Relaxed point defects in SnAl7Cu24 (Pm-3m)

Each is one defect in a periodic cell, named by the atoms that it adds and removes. Nearby atoms may have rearranged, and its site needn't be the most stable one. Unless it was free, the lattice is the bulk crystal's, which may come from another functional.

Al in place of one Sn atom (Al15Cu48Sn), relaxed in r2SCAN:
64
Lattice="-7.2832 -7.2832 0 0 7.2832 7.2832 -7.2832 0 -7.2832" pbc="T T T"
Cu -7.283 -1.869 -5.415
Cu -5.415 0 -5.415
Al -10.925 -3.642 -3.642
Al -7.283 -3.642 -3.642
Cu -9.107 -1.824 -3.632
Cu -5.459 -1.824 -3.632
Al -7.283 0 -3.632
Al -3.642 0 -3.642
Cu -9.107 1.824 -3.632
Cu -5.459 1.824 -3.632
Cu -7.283 -5.415 -1.869
Cu -1.869 0 -1.869
Cu -9.107 -3.632 -1.824
Cu -5.459 -3.632 -1.824
Cu -10.915 -1.824 -1.824
Cu -7.283 -1.817 -1.817
Cu -3.652 -1.824 -1.824
Cu -9.1 0 -1.817
Cu -5.467 0 -1.817
Cu -10.915 1.824 -1.824
Cu -7.283 1.817 -1.817
Cu -3.652 1.824 -1.824
Cu -9.107 3.632 -1.824
Cu -5.459 3.632 -1.824
Cu -5.415 -5.415 0
Al -7.283 -3.632 0
Al -3.642 -3.642 0
Cu -1.869 -1.869 0
Cu -9.1 -1.817 0
Cu -5.467 -1.817 0
Al -10.915 0 0
Al -7.283 0 0
Al -3.652 0 0
Sn 0 0 0
Cu -9.1 1.817 0
Cu -5.467 1.817 0
Cu -1.869 1.869 0
Al -7.283 3.632 0
Al -3.642 3.642 0
Cu -5.415 5.415 0
Cu -9.107 -3.632 1.824
Cu -5.459 -3.632 1.824
Cu -10.915 -1.824 1.824
Cu -7.283 -1.817 1.817
Cu -3.652 -1.824 1.824
Cu -9.1 0 1.817
Cu -5.467 0 1.817
Cu -10.915 1.824 1.824
Cu -7.283 1.817 1.817
Cu -3.652 1.824 1.824
Cu -9.107 3.632 1.824
Cu -5.459 3.632 1.824
Cu -1.869 0 1.869
Cu 0 1.869 1.869
Cu -9.107 -1.824 3.632
Cu -5.459 -1.824 3.632
Al -7.283 0 3.632
Al -3.642 0 3.642
Cu -9.107 1.824 3.632
Cu -5.459 1.824 3.632
Al -3.642 3.642 3.642
Al 0 3.642 3.642
Cu -5.415 0 5.415
Cu 0 5.415 5.415

One Sn vacancy (Al14Cu48Sn), relaxed in r2SCAN:
63
Lattice="-7.2832 -7.2832 0 0 7.2832 7.2832 -7.2832 0 -7.2832" pbc="T T T"
Cu -10.917 -5.459 -5.459
Cu -9.107 -3.646 -5.462
Cu -7.29 -1.869 -5.414
Cu -5.424 0 -5.417
Cu -9.107 -5.462 -3.646
Al -10.924 -3.642 -3.642
Al -7.283 -3.642 -3.642
Cu -9.107 -1.822 -3.637
Cu -5.46 -1.822 -3.626
Al -7.281 0 -3.63
Al -3.644 0 -3.638
Cu -5.46 1.822 -3.626
Cu -7.29 -5.414 -1.869
Cu -9.107 -3.637 -1.822
Cu -5.46 -3.626 -1.822
Cu -10.917 -1.825 -1.825
Cu -7.271 -1.814 -1.814
Cu -3.653 -1.808 -1.808
Cu -9.096 0 -1.817
Cu -5.429 0 -1.789
Cu -1.9 0 -1.848
Cu -7.271 1.814 -1.814
Cu -3.653 1.808 -1.808
Cu -5.46 3.626 -1.822
Cu -5.424 -5.417 0
Al -7.281 -3.63 0
Al -3.644 -3.638 0
Cu -9.096 -1.817 0
Cu -5.429 -1.789 0
Cu -1.9 -1.848 0
Al -10.917 0 0
Al -7.268 0 0
Sn -0.026 0 0
Cu -9.096 1.817 0
Cu -5.429 1.789 0
Cu -1.9 1.848 0
Al -7.281 3.63 0
Al -3.644 3.638 0
Cu -5.424 5.417 0
Cu -5.46 -3.626 1.822
Cu -7.271 -1.814 1.814
Cu -3.653 -1.808 1.808
Cu -9.096 0 1.817
Cu -5.429 0 1.789
Cu -1.9 0 1.848
Cu -7.271 1.814 1.814
Cu -3.653 1.808 1.808
Cu -5.46 3.626 1.822
Cu -1.824 3.646 1.822
Cu -3.634 5.459 1.825
Cu -0.006 1.869 1.869
Cu -5.46 -1.822 3.626
Al -7.281 0 3.63
Al -3.644 0 3.638
Cu -5.46 1.822 3.626
Cu -1.824 1.822 3.646
Al -3.641 3.642 3.642
Al 0 3.642 3.642
Cu -1.824 5.462 3.637
Cu -5.424 0 5.417
Cu -0.006 5.414 5.414
Cu -3.634 1.825 5.459
Cu -1.824 3.637 5.462
